Relaxed surfaces of AlAuO2 (P63/mmc)

Miller indices refer to the conventional cell with roughly a = 2.9 Å, c = 12.2 Å. A slab's termination, or an adsorbate's site, needn't be the most stable one. Unless it was free, the lattice is the bulk crystal's, which may come from another functional.

A (10-10) slab (10 Al, 10 Au and 20 O atoms), relaxed in r2SCAN:
40
Lattice="2.9 0 0 0 12.2246 0 0 0 25.9404" pbc="T T F"
Au 0 9.168 7.033
O 0 7.073 7.171
O 0 11.264 7.171
Al 1.45 6.336 7.992
Al 1.45 12.001 7.992
O 0 0.938 8.691
Au 0 3.056 8.656
O 0 5.174 8.691
Au 1.45 9.168 9.639
O 1.45 7.053 9.688
O 1.45 11.284 9.688
Al 0 0.034 10.462
Al 0 6.079 10.462
O 1.45 0.963 11.281
Au 1.45 3.056 11.257
O 1.45 5.149 11.281
O 0 7.041 12.136
Au 0 9.168 12.148
O 0 11.295 12.136
Al 1.45 0 12.97
Al 1.45 6.112 12.97
O 0 0.929 13.804
Au 0 3.056 13.793
O 0 5.183 13.804
O 1.45 7.075 14.659
Au 1.45 9.168 14.683
O 1.45 11.261 14.659
Al 0 6.146 15.478
Al 0 12.191 15.478
O 1.45 0.941 16.253
Au 1.45 3.056 16.302
O 1.45 5.171 16.253
O 0 7.05 17.25
O 0 11.286 17.25
Au 0 9.168 17.284
Al 1.45 0.223 17.949
Al 1.45 5.889 17.949
O 0 0.96 18.77
O 0 5.152 18.77
Au 0 3.056 18.908

A (20-21) slab (18 Al, 18 Au and 36 O atoms), relaxed in r2SCAN with the first 29 atoms held:
72
Lattice="2.9 0 0 1.45 24.5778 0 0 0 26.5036" pbc="T T F"
Al 2.9 11.647 10.969
O 1.45 4.544 11.081
Au 1.45 20.853 11.074
O 1.45 22.956 11.289
Al 2.9 17.728 11.594
O 1.45 12.499 11.899
O 2.9 6.334 12.107
Au 1.45 14.602 12.114
Al 2.9 23.808 12.219
Au 2.9 8.436 12.323
O 1.45 16.704 12.33
O 2.9 10.539 12.539
Al 1.45 5.31 12.843
O 2.9 0.082 13.148
Au 2.9 2.185 13.364
O 2.9 18.494 13.356
Al 1.45 11.391 13.468
O 2.9 4.287 13.58
Au 2.9 20.597 13.572
O 2.9 22.699 13.788
Al 1.45 17.471 14.092
O 2.9 12.243 14.397
O 1.45 6.077 14.605
Au 2.9 14.345 14.613
Al 1.45 23.551 14.717
Au 1.45 8.179 14.821
O 2.9 16.448 14.829
O 1.45 10.282 15.037
Al 2.9 5.054 15.342
O 2.9 6.983 7.208
Au 2.9 9.018 7.246
O 2.9 11.082 7.581
Al 1.45 6.07 7.98
Au 2.9 1.986 8.37
O 2.9 19.083 8.441
O 2.9 4.972 8.538
Al 1.45 11.73 8.481
Au 2.9 21.189 8.507
O 2.9 23.233 8.833
Al 1.45 18.24 9.162
O 2.9 12.789 9.308
Au 2.9 14.898 9.513
O 1.45 6.68 9.745
O 2.9 17.011 9.728
Al 1.45 23.972 9.685
Au 1.45 8.727 9.856
O 1.45 10.805 10.076
Al 2.9 5.556 10.315
O 1.45 0.336 10.653
Au 1.45 2.443 10.786
O 1.45 18.759 10.929
O 2.9 24.417 15.596
Au 1.45 1.927 15.853
O 1.45 4.02 16.02
Al 2.9 11.103 16.006
O 1.45 18.234 15.967
Au 1.45 20.335 16.181
O 1.45 22.445 16.386
Al 2.9 17.02 16.563
O 1.45 12.025 16.886
O 2.9 5.783 17.2
Au 1.45 14.105 17.202
Al 2.9 23.514 17.201
O 1.45 16.192 17.298
Au 2.9 7.9 17.361
O 2.9 9.935 17.49
Al 1.45 4.577 17.777
O 1.45 24.174 18.094
Au 2.9 1.656 18.448
O 2.9 3.74 18.513
Al 1.45 11.092 18.554
O 2.9 11.523 19.374

A (21-30) slab (22 Al, 22 Au and 44 O atoms), relaxed in r2SCAN:
88
Lattice="7.6728 0 0 0 12.2246 0 0 0 24.3454" pbc="T T F"
Au 0.656 9.168 7.046
O 0.681 7.025 7.144
O 0.681 11.312 7.144
Au 3.641 3.056 7.607
Al 2.101 0.021 7.696
O 3.594 0.958 7.674
O 3.594 5.155 7.674
Al 2.101 6.092 7.696
Au 5.525 9.168 7.981
O 5.56 7.111 8.09
O 5.56 11.226 8.09
Al 7.147 6.366 8.431
Al 7.147 11.971 8.431
O 0.963 0.96 8.729
Au 0.984 3.056 8.654
O 0.963 5.153 8.729
Au 2.782 9.168 8.983
O 2.755 7.07 9.065
O 2.755 11.267 9.065
Al 4.417 0.005 9.183
Al 4.417 6.107 9.183
O 6.029 0.937 9.538
Au 5.982 3.056 9.496
O 6.029 5.175 9.538
O 0.044 7.08 10.025
Au 0.039 9.168 9.993
O 0.044 11.257 10.025
Al 1.653 0.019 10.359
Al 1.653 6.093 10.359
O 3.281 0.95 10.571
Au 3.272 3.056 10.557
O 3.281 5.162 10.571
O 4.936 7.045 10.89
Au 4.947 9.168 10.895
O 4.936 11.292 10.89
Al 6.558 0.01 11.2
Al 6.558 6.102 11.2
O 0.532 0.947 11.549
Au 0.529 3.056 11.523
O 0.532 5.165 11.549
O 2.2 7.054 11.892
Au 2.216 9.168 11.901
O 2.2 11.282 11.892
Al 3.836 0 12.173
Al 3.836 6.112 12.173
Au 5.457 3.056 12.445
O 5.473 0.942 12.453
O 5.473 5.17 12.453
O 7.141 7.06 12.796
Au 7.144 9.168 12.822
O 7.141 11.277 12.796
Al 1.115 6.122 13.146
Al 1.115 12.215 13.146
O 2.736 0.933 13.456
Au 2.725 3.056 13.45
O 2.736 5.179 13.456
O 4.392 7.063 13.775
Au 4.401 9.168 13.788
O 4.392 11.274 13.775
Al 6.02 6.131 13.986
Al 6.02 12.206 13.986
O 7.629 0.968 14.321
O 7.629 5.145 14.321
Au 7.634 3.056 14.352
O 1.644 7.049 14.808
Au 1.691 9.168 14.849
O 1.644 11.287 14.808
Al 3.256 6.117 15.163
Al 3.256 12.219 15.163
O 4.918 0.958 15.281
O 4.918 5.154 15.281
Au 4.891 3.056 15.363
O 6.709 7.072 15.616
O 6.709 11.265 15.616
Au 6.689 9.168 15.691
Al 0.526 0.254 15.915
Al 0.526 5.859 15.915
O 2.113 0.998 16.255
O 2.113 5.114 16.255
Au 2.148 3.056 16.364
Al 5.572 6.133 16.65
Al 5.572 12.204 16.65
O 4.079 7.07 16.672
Au 4.032 9.168 16.738
O 4.079 11.267 16.672
O 6.992 0.913 17.202
O 6.992 5.199 17.202
Au 7.016 3.056 17.299
